Relaxed surfaces of Ni2B (I4/mcm)

Miller indices refer to the conventional cell with roughly a = 5.0 Å, c = 4.2 Å. A slab's termination, or an adsorbate's site, needn't be the most stable one. Unless it was free, the lattice is the bulk crystal's, which may come from another functional.

A (211) slab with H2O added as an adsorbate (B20H2Ni40O), relaxed in r2SCAN with the first 32 atoms held:
63
Lattice="3.272 6.4343 0 -4.8715 6.4343 0 0 0 22.7671" pbc="T T F"
B -2.39 4.145 5.952
B 1.682 4.145 5.952
Ni -4.421 7.271 6.051
Ni -0.349 7.271 6.051
Ni -1.493 2.338 6.217
Ni -0.356 4.492 6.154
Ni -2.292 8.772 6.217
Ni -1.156 10.926 6.154
B 0.593 2.773 6.474
Ni -2.395 6.069 6.545
Ni 1.677 6.069 6.545
B -0.207 9.207 6.474
B -0.573 1.089 7.712
B -1.373 7.523 7.712
Ni -2.492 4.12 7.942
Ni 1.58 4.12 7.942
Ni -0.402 5.717 8.177
Ni -3.363 7.859 8.165
Ni 0.709 7.859 8.165
Ni -1.201 12.152 8.177
Ni -0.471 3.047 8.469
Ni -1.271 9.481 8.469
B -2.428 6.067 8.651
B 1.643 6.067 8.651
B 0.517 4.513 9.691
B -0.283 10.947 9.691
Ni -0.599 1.072 9.812
Ni -1.399 7.506 9.812
Ni -1.49 4.844 10.138
Ni -3.381 9.136 10.13
Ni 0.69 9.136 10.13
Ni -2.29 11.278 10.138
Ni -3.475 6.471 10.456
Ni 0.606 6.477 10.46
B -0.518 3.029 10.574
B -1.316 9.467 10.576
B -2.446 7.911 11.611
B 1.633 7.91 11.613
Ni 0.469 4.498 11.785
Ni -0.328 10.927 11.794
Ni 0.4 1.821 12.087
Ni -1.513 6.122 12.095
Ni 2.593 6.109 12.147
Ni -0.397 8.259 12.088
Ni -1.578 3.425 12.322
Ni -2.386 9.864 12.321
B -3.509 6.457 12.577
B 0.573 6.451 12.552
Ni -2.467 7.907 13.699
Ni 1.587 7.905 13.707
B -1.406 11.2 13.735
B -0.601 4.767 13.798
Ni -2.576 5.195 14.031
Ni 1.467 5.19 14.049
Ni 0.344 3.054 14.097
Ni -0.455 9.487 14.111
Ni -0.457 6.704 14.211
B -1.692 3.391 14.315
Ni -4.537 6.699 14.294
B -2.492 9.824 14.317
O -4.309 6.917 16.322
H -3.865 7.776 16.394
H -3.642 6.261 16.571

A (211) slab with NH3 added as an adsorbate (B20H3NNi40), relaxed in r2SCAN with the first 32 atoms held:
64
Lattice="3.272 6.4343 0 -4.8715 6.4343 0 0 0 22.7671" pbc="T T F"
B -2.39 4.145 5.952
B 1.682 4.145 5.952
Ni -4.421 7.271 6.051
Ni -0.349 7.271 6.051
Ni -1.493 2.338 6.217
Ni -0.356 4.492 6.154
Ni -2.292 8.772 6.217
Ni -1.156 10.926 6.154
B 0.593 2.773 6.474
Ni -2.395 6.069 6.545
Ni 1.677 6.069 6.545
B -0.207 9.207 6.474
B -0.573 1.089 7.712
B -1.373 7.523 7.712
Ni -2.492 4.12 7.942
Ni 1.58 4.12 7.942
Ni -0.402 5.717 8.177
Ni -3.363 7.859 8.165
Ni 0.709 7.859 8.165
Ni -1.201 12.152 8.177
Ni -0.471 3.047 8.469
Ni -1.271 9.481 8.469
B -2.428 6.067 8.651
B 1.643 6.067 8.651
B 0.517 4.513 9.691
B -0.283 10.947 9.691
Ni -0.599 1.072 9.812
Ni -1.399 7.506 9.812
Ni -1.49 4.844 10.138
Ni -3.381 9.136 10.13
Ni 0.69 9.136 10.13
Ni -2.29 11.278 10.138
Ni -3.475 6.471 10.455
Ni 0.607 6.477 10.459
B -0.519 3.028 10.576
B -1.317 9.466 10.577
B -2.445 7.912 11.611
B 1.634 7.913 11.612
Ni 0.468 4.499 11.783
Ni -0.327 10.927 11.792
Ni 0.402 1.821 12.089
Ni -1.512 6.122 12.093
Ni 2.598 6.11 12.146
Ni -0.397 8.26 12.087
Ni -1.578 3.429 12.326
Ni -2.387 9.864 12.321
B 0.577 6.454 12.549
B -3.505 6.457 12.576
Ni -2.468 7.908 13.699
Ni 1.583 7.908 13.707
B -1.405 11.208 13.721
B -0.602 4.767 13.803
Ni -2.577 5.203 14.034
Ni 1.464 5.191 14.048
Ni 0.342 3.056 14.107
Ni -0.457 9.494 14.109
Ni -0.456 6.704 14.209
B -1.696 3.394 14.32
Ni -4.556 6.712 14.305
B -2.49 9.831 14.316
N -4.473 6.862 16.283
H -0.482 0.786 16.638
H -3.733 7.5 16.554
H -4.296 5.955 16.7
